Relaxed structures: Fm-3m NbC(100) on P21/c Ca3WO6(010)

9 cells of NbC(100) on 2 of Ca3WO6(010), with [011] along [001]; the film is strained by +2.0% and −4.3% in the plane and +0.5% along its normal. The learned potential PET-MAD placed the film on the substrate, for up to three pairs of terminations. DFT then relaxed up to 6 Å on each side of the interface, with the rest of the substrate held and the rest of the film rigid, and the same atoms of each slab alone.

The interface (54 C, 42 Ca, 54 Nb, 84 O and 14 W atoms), relaxed in r2SCAN+rVV10:
248
Lattice="5.4691 7.967 0 -5.5671 7.967 0 0 0 46.08" pbc="T T F"
O 0.606 3.938 6.832
O 0.557 11.905 6.832
O -4.338 8.17 6.919
O 1.181 8.17 6.919
O -2.255 9.738 7.369
O 3.264 9.738 7.369
Ca 2.671 3.963 7.509
Ca 2.622 11.93 7.509
Ca 0.148 5.954 7.555
Ca 0.099 13.921 7.555
Ca -0.004 2.08 7.821
Ca -0.053 10.047 7.821
O -3.104 6.21 7.997
O 2.414 6.21 7.997
W -2.885 8.122 8.018
W 2.633 8.122 8.018
O -1.1 7.691 8.545
O 4.418 7.691 8.545
O -1.005 4.571 9.109
O -1.054 12.538 9.109
O 1.608 3.686 9.626
O -3.63 8.54 9.599
O 1.888 8.54 9.599
O 1.559 11.653 9.626
O -0.615 2.21 10.249
O -0.664 10.177 10.249
Ca -2.704 5.79 10.344
Ca 2.814 5.791 10.344
W -0.005 3.988 10.596
Ca -0.116 8.006 10.639
Ca 5.402 8.006 10.639
W -0.054 11.956 10.596
O 0.58 5.817 10.914
O 0.531 13.784 10.914
Ca -2.862 10.164 11.065
Ca 2.656 10.164 11.065
O -1.567 4.345 11.705
O -1.616 12.312 11.705
O -1.887 7.401 11.944
O 3.631 7.401 11.944
O 0.896 3.417 12.245
O 0.847 11.384 12.245
O -4.381 8.371 12.532
O 1.137 8.371 12.532
Ca -0.129 6.024 13.2
O -2.18 9.762 13.236
O 3.338 9.762 13.236
Ca -0.178 13.991 13.2
Ca -2.784 3.983 13.547
Ca 2.735 3.984 13.547
W -2.808 7.967 13.547
W 2.71 7.967 13.547
Ca 0.08 1.944 13.895
O -3.436 6.172 13.858
O 2.082 6.172 13.858
Ca 0.031 9.911 13.895
O -1.235 7.563 14.563
O 4.283 7.563 14.563
O -0.945 4.55 14.849
O -0.994 12.517 14.849
O -3.729 8.534 15.151
O 1.789 8.534 15.151
O 1.548 3.579 15.437
O 1.5 11.546 15.437
O -0.653 2.189 16.142
Ca -2.703 5.927 16.105
Ca 2.815 5.927 16.105
O -0.702 10.156 16.142
Ca 0 0 16.453
W -0.024 3.984 16.453
Ca -0.049 7.967 16.453
W -0.074 11.951 16.453
O 0.604 5.778 16.764
Ca -2.913 10.007 16.801
Ca 2.605 10.007 16.801
O 0.555 13.745 16.764
O -1.597 4.388 17.469
O -1.647 12.355 17.469
O -1.887 7.401 17.755
O 3.631 7.401 17.755
O 0.896 3.417 18.057
O 0.847 11.384 18.057
O -4.381 8.371 18.343
O 1.137 8.371 18.343
Ca -0.129 6.024 19.011
O -2.18 9.762 19.048
O 3.338 9.762 19.048
Ca -0.178 13.991 19.011
Ca -2.784 3.983 19.359
Ca 2.735 3.984 19.359
W -2.808 7.967 19.359
W 2.71 7.967 19.359
Ca 0.08 1.944 19.706
O -3.436 6.172 19.67
O 2.082 6.172 19.67
Ca 0.031 9.911 19.706
O -1.235 7.563 20.374
O 4.283 7.563 20.374
O -0.945 4.55 20.661
O -0.994 12.517 20.661
O 1.751 8.503 20.942
O -3.77 8.499 20.98
O 1.518 3.619 21.156
O 1.439 11.675 21.195
O -0.806 2.181 21.79
Ca 2.748 5.718 21.826
Ca -2.768 6.011 21.986
O -0.5 10.1 22.024
W -0.067 3.886 22.254
Ca -0.051 7.863 22.323
W -0.111 11.993 22.276
Ca 5.421 8.027 22.384
Ca 2.445 10.13 22.421
Ca -2.793 9.928 22.511
O 0.434 13.786 22.613
O 0.71 5.611 22.878
O -1.592 4.406 23.247
O -1.77 12.032 23.203
O 0.924 2.906 23.542
O 3.58 7.047 23.493
O -1.99 7.709 23.611
O 0.916 11.584 23.912
O 1.165 8.628 24.097
O 3.474 9.686 24.318
O -4.472 7.821 24.728
W 2.735 7.949 24.791
Ca -0.38 6.124 24.985
Ca 0.358 13.64 25.017
Ca 2.183 4.245 25.128
Ca -0.574 10.296 25.205
Ca -2.436 3.698 25.257
Ca 0.104 1.76 25.364
O -2.955 9.876 25.609
O -2.686 5.918 25.682
O 1.865 6.557 25.733
W -2.798 7.906 25.675
O -0.113 3.978 25.846
O -0.88 8.153 25.898
O -1.3 12.472 25.877
O 3.958 8.204 26.114
C -2.911 7.789 27.695
C -2.228 3.349 27.843
Nb -1.306 12.617 27.824
C 0.264 1.575 27.927
Nb -0.09 3.834 27.876
C 2.083 4.243 27.891
C -0.412 6.028 27.919
C 1.443 8.657 27.913
C -0.999 10.418 27.908
C 0.792 13.101 27.855
Nb -2.557 5.529 28.015
Nb 1.783 6.423 28.031
Nb -0.647 8.21 27.991
Nb -3.139 10.058 27.991
C 3.9 6.819 28.081
Nb -5.084 7.313 28.131
Nb 3.544 9.11 28.067
Nb 1.125 10.858 28.133
Nb -2.833 7.785 30.141
Nb 0.267 1.655 30.186
Nb -2.185 3.393 30.201
C -0.059 3.804 30.157
Nb 2.074 4.233 30.192
C -2.536 5.584 30.166
Nb -0.394 5.974 30.201
C 1.747 6.434 30.19
C -5.003 7.347 30.181
C -0.7 8.212 30.184
Nb 1.424 8.637 30.229
C 3.587 9.106 30.191
C -3.165 9.994 30.159
Nb -1.048 10.461 30.224
C 1.122 10.858 30.181
C -1.352 12.626 30.182
Nb 0.794 13.07 30.226
Nb 3.894 6.799 30.26
C 0.257 1.582 32.448
Nb -0.065 3.797 32.414
Nb -2.538 5.569 32.385
Nb 1.754 6.459 32.41
Nb -4.997 7.344 32.384
C -2.85 7.775 32.41
Nb -0.71 8.22 32.395
Nb 3.588 9.096 32.393
Nb -3.167 9.977 32.394
Nb 1.124 10.866 32.411
Nb -1.346 12.625 32.441
C -2.209 3.357 32.453
C 2.076 4.233 32.46
C -0.388 6.003 32.454
C 3.9 6.883 32.477
C 1.437 8.662 32.462
C -1.023 10.431 32.46
C 0.795 13.079 32.459
Nb 0.255 1.578 34.676
Nb -2.208 3.349 34.676
C -0.065 3.791 34.676
Nb 2.078 4.234 34.676
C -2.529 5.562 34.676
Nb -0.385 6.004 34.676
C 1.758 6.447 34.676
Nb 3.901 6.89 34.676
C -4.992 7.332 34.676
Nb -2.849 7.775 34.676
C -0.706 8.217 34.676
Nb 1.438 8.66 34.676
C 3.581 9.103 34.676
C -3.169 9.988 34.676
Nb -1.026 10.431 34.676
C 1.117 10.873 34.676
C -1.346 12.644 34.676
Nb 0.797 13.086 34.676
C 0.254 1.578 36.936
C -2.21 3.349 36.936
Nb -0.067 3.792 36.878
C 2.076 4.234 36.936
Nb -2.53 5.562 36.878
C -0.387 6.004 36.936
Nb 1.756 6.448 36.878
C 3.9 6.89 36.936
Nb -4.993 7.333 36.878
C -2.85 7.775 36.936
Nb -0.707 8.218 36.878
C 1.436 8.66 36.936
Nb 3.58 9.103 36.878
Nb -3.17 9.989 36.878
C -1.027 10.43 36.936
Nb 1.116 10.874 36.878
Nb -1.347 12.644 36.878
C 0.796 13.086 36.936
Nb 0.254 1.579 39.013
Nb -2.21 3.35 39.013
Nb 2.077 4.235 39.013
Nb -0.387 6.006 39.013
Nb 3.9 6.891 39.013
Nb -2.85 7.776 39.013
Nb 1.436 8.661 39.013
Nb -1.027 10.432 39.013
Nb 0.796 13.087 39.013
C -0.066 3.791 39.235
C -2.53 5.561 39.235
C 1.757 6.447 39.235
C -4.993 7.332 39.235
C -0.706 8.217 39.235
C 3.58 9.102 39.235
C -3.17 9.987 39.235
C 1.117 10.873 39.235
C -1.347 12.643 39.235

The strained slab of Fm-3m NbC(100) alone (54 C and 54 Nb atoms), relaxed in r2SCAN+rVV10:
108
Lattice="5.4691 7.967 0 -5.5671 7.967 0 0 0 25.6" pbc="T T F"
C 0.258 1.571 7.148
C -2.205 3.341 7.148
C 2.081 4.226 7.148
C -0.382 5.997 7.148
C 3.904 6.882 7.148
C -2.846 7.767 7.148
C 1.441 8.653 7.148
C -1.022 10.423 7.148
C 0.801 13.079 7.148
Nb -0.062 3.784 7.346
Nb -2.525 5.554 7.346
Nb 1.761 6.44 7.346
Nb -4.989 7.325 7.346
Nb -0.702 8.21 7.346
Nb 3.584 9.095 7.346
Nb -3.166 9.981 7.346
Nb 1.121 10.866 7.346
Nb -1.343 12.636 7.345
C -0.062 3.784 9.421
C -2.525 5.554 9.42
C 1.761 6.44 9.42
C -4.989 7.325 9.42
C -0.702 8.21 9.42
C 3.584 9.094 9.42
C -3.166 9.98 9.42
C 1.121 10.866 9.42
C -1.342 12.636 9.42
Nb 0.258 1.572 9.498
Nb -2.205 3.341 9.498
Nb 2.081 4.227 9.499
Nb -0.382 5.998 9.498
Nb 3.904 6.882 9.499
Nb -2.846 7.767 9.499
Nb 1.441 8.653 9.498
Nb -1.023 10.424 9.499
Nb 0.8 13.08 9.499
C 0.255 1.575 11.72
C -2.207 3.341 11.721
Nb -0.065 3.788 11.661
C 2.079 4.229 11.721
Nb -2.527 5.555 11.66
C -0.384 6.001 11.72
Nb 1.76 6.443 11.66
C 3.904 6.883 11.721
Nb -4.991 7.329 11.661
C -2.848 7.769 11.721
Nb -0.705 8.213 11.66
C 1.437 8.656 11.721
Nb 3.581 9.095 11.66
Nb -3.168 9.983 11.66
C -1.025 10.425 11.721
Nb 1.118 10.869 11.661
Nb -1.345 12.637 11.66
C 0.798 13.083 11.721
Nb 0.259 1.57 13.932
Nb -2.205 3.341 13.932
C -0.062 3.784 13.932
Nb 2.082 4.226 13.932
C -2.525 5.554 13.932
Nb -0.382 5.997 13.932
C 1.762 6.439 13.932
Nb 3.905 6.882 13.932
C -4.988 7.324 13.932
Nb -2.845 7.767 13.932
C -0.702 8.21 13.932
Nb 1.441 8.652 13.932
C 3.585 9.095 13.932
C -3.165 9.98 13.932
Nb -1.022 10.423 13.932
C 1.121 10.865 13.932
C -1.342 12.636 13.932
Nb 0.801 13.078 13.932
Nb -0.063 3.784 16.134
Nb -2.526 5.555 16.134
Nb 1.76 6.44 16.134
Nb -4.99 7.325 16.134
Nb -0.703 8.21 16.134
Nb 3.583 9.096 16.134
Nb -3.167 9.981 16.134
Nb 1.12 10.866 16.134
Nb -1.344 12.637 16.134
C 0.257 1.57 16.191
C -2.206 3.341 16.191
C 2.08 4.226 16.191
C -0.383 5.997 16.191
C 3.903 6.882 16.191
C -2.847 7.767 16.191
C 1.44 8.652 16.191
C -1.024 10.423 16.191
C 0.799 13.078 16.191
Nb 0.257 1.572 18.269
Nb -2.206 3.342 18.269
Nb 2.08 4.227 18.269
Nb -0.383 5.998 18.269
Nb 3.903 6.883 18.269
Nb -2.846 7.768 18.269
Nb 1.44 8.653 18.269
Nb -1.023 10.424 18.269
Nb 0.8 13.08 18.269
C -0.062 3.783 18.491
C -2.526 5.553 18.491
C 1.761 6.439 18.491
C -4.989 7.324 18.491
C -0.703 8.209 18.491
C 3.584 9.094 18.491
C -3.166 9.98 18.491
C 1.12 10.865 18.491
C -1.343 12.635 18.491

The interface (54 C, 42 Ca, 54 Nb, 84 O and 14 W atoms), relaxed in r2SCAN+rVV10:
248
Lattice="5.4691 7.967 0 -5.5671 7.967 0 0 0 48" pbc="T T F"
O -1.769 7.2 7.357
O 3.749 7.2 7.357
O -4.421 8.273 7.876
O 1.097 8.273 7.876
O -2.166 9.749 8.5
O 3.352 9.749 8.5
Ca -0.033 6.349 8.639
W -2.775 7.961 8.615
W 2.743 7.961 8.615
Ca -0.083 14.316 8.639
Ca -2.67 3.916 8.945
Ca -2.719 11.883 8.945
O -3.375 6.034 9.05
O 2.144 6.034 9.05
Ca 0.05 1.694 9.336
Ca 0.001 9.661 9.336
O -1.287 7.63 9.933
O 4.231 7.63 9.933
O -0.809 4.478 9.962
O -0.858 12.445 9.962
O -3.789 8.348 10.446
O 1.729 8.349 10.446
O 1.512 3.42 10.626
O 1.463 11.387 10.626
Ca -2.743 6.134 11.27
Ca 2.775 6.134 11.27
O -0.697 2.172 11.466
O -0.746 10.14 11.466
W -0.03 3.963 11.7
W -0.079 11.93 11.7
Ca -0.06 7.935 11.766
Ca -0.109 15.902 11.766
O 0.619 5.74 11.983
Ca -2.952 9.872 12.003
Ca 2.566 9.872 12.003
O 0.57 13.707 11.983
O -1.601 4.434 12.634
O -1.65 12.401 12.634
O -1.887 7.401 12.999
O 3.631 7.401 12.999
O 0.896 3.417 13.301
O 0.847 11.384 13.301
O -4.381 8.371 13.587
O 1.137 8.371 13.587
Ca -0.129 6.024 14.255
O -2.18 9.762 14.292
O 3.338 9.762 14.292
Ca -0.178 13.991 14.255
Ca -2.784 3.983 14.603
Ca 2.735 3.984 14.603
W -2.808 7.967 14.603
W 2.71 7.967 14.603
O -3.436 6.172 14.914
O 2.082 6.172 14.914
Ca 0.08 1.944 14.951
Ca 0.031 9.911 14.951
O -1.235 7.563 15.619
O 4.283 7.563 15.619
O -0.945 4.55 15.905
O -0.994 12.517 15.905
O -3.729 8.534 16.207
O 1.789 8.534 16.207
O 1.548 3.579 16.493
O 1.5 11.546 16.493
O -0.653 2.189 17.198
Ca -2.703 5.927 17.161
Ca 2.815 5.927 17.161
O -0.702 10.156 17.198
Ca 0 0 17.509
W -0.024 3.984 17.509
Ca -0.049 7.967 17.509
W -0.074 11.951 17.509
O 0.604 5.778 17.82
O 0.555 13.745 17.82
Ca -2.913 10.007 17.857
Ca 2.605 10.007 17.857
O -1.597 4.388 18.525
O -1.647 12.355 18.525
O -1.887 7.401 18.811
O 3.631 7.401 18.811
O 0.896 3.417 19.113
O 0.847 11.384 19.113
O -4.381 8.371 19.399
O 1.137 8.371 19.399
Ca -0.129 6.024 20.067
O -2.18 9.762 20.103
O 3.338 9.762 20.103
Ca -0.178 13.991 20.067
Ca -2.784 3.983 20.415
Ca 2.735 3.984 20.415
W -2.808 7.967 20.415
W 2.71 7.967 20.415
O -3.436 6.172 20.726
O 2.082 6.172 20.726
Ca 0.08 1.944 20.762
Ca 0.031 9.911 20.762
O -1.235 7.563 21.43
O 4.283 7.563 21.43
O -0.945 4.55 21.716
O -0.994 12.517 21.716
O 1.764 8.536 21.992
O -3.728 8.568 21.993
O 1.57 3.663 22.321
O 1.539 11.61 22.347
O -0.617 2.203 22.961
Ca 2.78 5.848 22.976
Ca -2.684 5.859 22.978
O -0.615 10.172 22.971
Ca -5.544 7.952 23.249
Ca -0.059 7.965 23.291
W -0.078 11.964 23.346
W -0.03 3.98 23.356
Ca -2.869 10.075 23.532
O 0.573 5.777 23.644
Ca 2.631 10.004 23.552
O 0.586 13.746 23.618
O -1.558 4.387 24.449
O -1.624 12.325 24.394
O 3.728 7.286 24.492
O -1.849 7.316 24.648
O 0.913 3.365 24.929
O 0.841 11.444 25.025
O -4.367 8.254 25.111
O 1.147 8.138 25.154
O -1.933 9.733 25.515
O 3.385 9.691 25.569
Ca 0.019 13.977 25.836
Ca -0.1 6.142 25.86
W 2.827 7.777 26.082
W -2.785 8.072 26.135
Ca 2.669 11.794 26.338
Ca -0.09 1.685 26.442
Ca -2.939 11.643 26.376
O 2.153 6.07 26.485
Ca 0.106 9.611 26.489
O -3.327 6.296 26.711
O 4.481 7.539 27.059
O -1.251 7.909 27.261
O -3.632 9.418 27.294
O 2.144 8.816 27.456
C 2.424 11.366 29.148
C 1.268 4.254 29.176
C -0.061 13.143 29.205
C -0.575 1.595 29.258
C -1.212 6.012 29.331
C -1.81 10.461 29.27
Nb -0.882 3.827 29.429
Nb -3.368 5.638 29.432
C 3.036 6.911 29.449
C -3.686 7.766 29.429
Nb -1.473 8.192 29.424
Nb 2.684 9.15 29.427
Nb -3.954 9.959 29.382
Nb -0.436 15.325 29.382
C 0.581 8.673 29.462
Nb 0.269 10.966 29.523
Nb -2.178 12.673 29.526
Nb 0.951 6.43 29.551
C -0.899 3.816 31.531
Nb -0.577 1.603 31.596
Nb 1.246 4.193 31.645
C -3.364 5.592 31.557
Nb -1.241 6.029 31.638
C 0.922 6.452 31.606
Nb -3.698 7.824 31.626
C -1.543 8.226 31.607
C 2.747 9.139 31.605
C -4.009 9.995 31.573
Nb -1.872 10.415 31.634
C 0.277 10.921 31.587
Nb 2.442 11.318 31.634
C -2.179 12.67 31.586
Nb -0.021 13.138 31.64
C -0.36 15.327 31.565
Nb 3.076 6.96 31.663
Nb 0.585 8.72 31.669
Nb -0.905 3.821 33.82
Nb -3.369 5.598 33.811
Nb 0.923 6.47 33.823
Nb -1.537 8.218 33.832
Nb 2.741 9.112 33.833
Nb -4.002 9.995 33.815
Nb 0.28 10.904 33.82
Nb -2.191 12.682 33.814
Nb -0.363 15.32 33.821
C -0.583 1.603 33.866
C 1.238 4.248 33.861
C -1.223 6.02 33.873
C 3.061 6.916 33.89
C -3.687 7.798 33.877
C 0.6 8.686 33.896
C -1.862 10.451 33.87
C 2.424 11.339 33.859
C -0.043 13.11 33.86
Nb -0.584 1.598 36.091
C -0.904 3.811 36.091
Nb 1.239 4.254 36.091
C -3.367 5.581 36.091
Nb -1.224 6.024 36.091
C 0.919 6.467 36.091
Nb 3.063 6.909 36.091
Nb -3.687 7.794 36.091
C -1.544 8.237 36.091
Nb 0.599 8.68 36.091
C 2.742 9.122 36.091
C -4.008 10.008 36.091
Nb -1.864 10.45 36.091
C 0.279 10.893 36.091
Nb 2.422 11.335 36.091
C -2.184 12.663 36.091
Nb -0.041 13.106 36.091
C -0.361 15.319 36.091
Nb -0.905 3.812 38.293
Nb -3.369 5.582 38.293
Nb 0.918 6.467 38.293
Nb -1.545 8.238 38.293
Nb 2.741 9.123 38.293
Nb -4.009 10.008 38.293
Nb 0.278 10.893 38.293
Nb -2.186 12.664 38.293
Nb -0.363 15.32 38.293
C -0.585 1.598 38.35
C 1.238 4.254 38.35
C -1.225 6.024 38.35
C 3.061 6.909 38.35
C -3.689 7.794 38.35
C 0.598 8.68 38.35
C -1.866 10.45 38.35
C 2.421 11.335 38.35
C -0.043 13.106 38.35
Nb -0.585 1.599 40.428
Nb 1.238 4.255 40.428
Nb -1.225 6.025 40.428
Nb 3.061 6.91 40.428
Nb -3.689 7.795 40.428
Nb 0.598 8.681 40.428
Nb -1.866 10.451 40.428
Nb 2.421 11.336 40.428
Nb -0.043 13.107 40.428
C -0.905 3.81 40.65
C -3.368 5.581 40.65
C 0.918 6.466 40.65
C -1.545 8.237 40.65
C 2.742 9.122 40.65
C -4.008 10.007 40.65
C 0.278 10.892 40.65
C -2.185 12.663 40.65
C -0.362 15.318 40.65
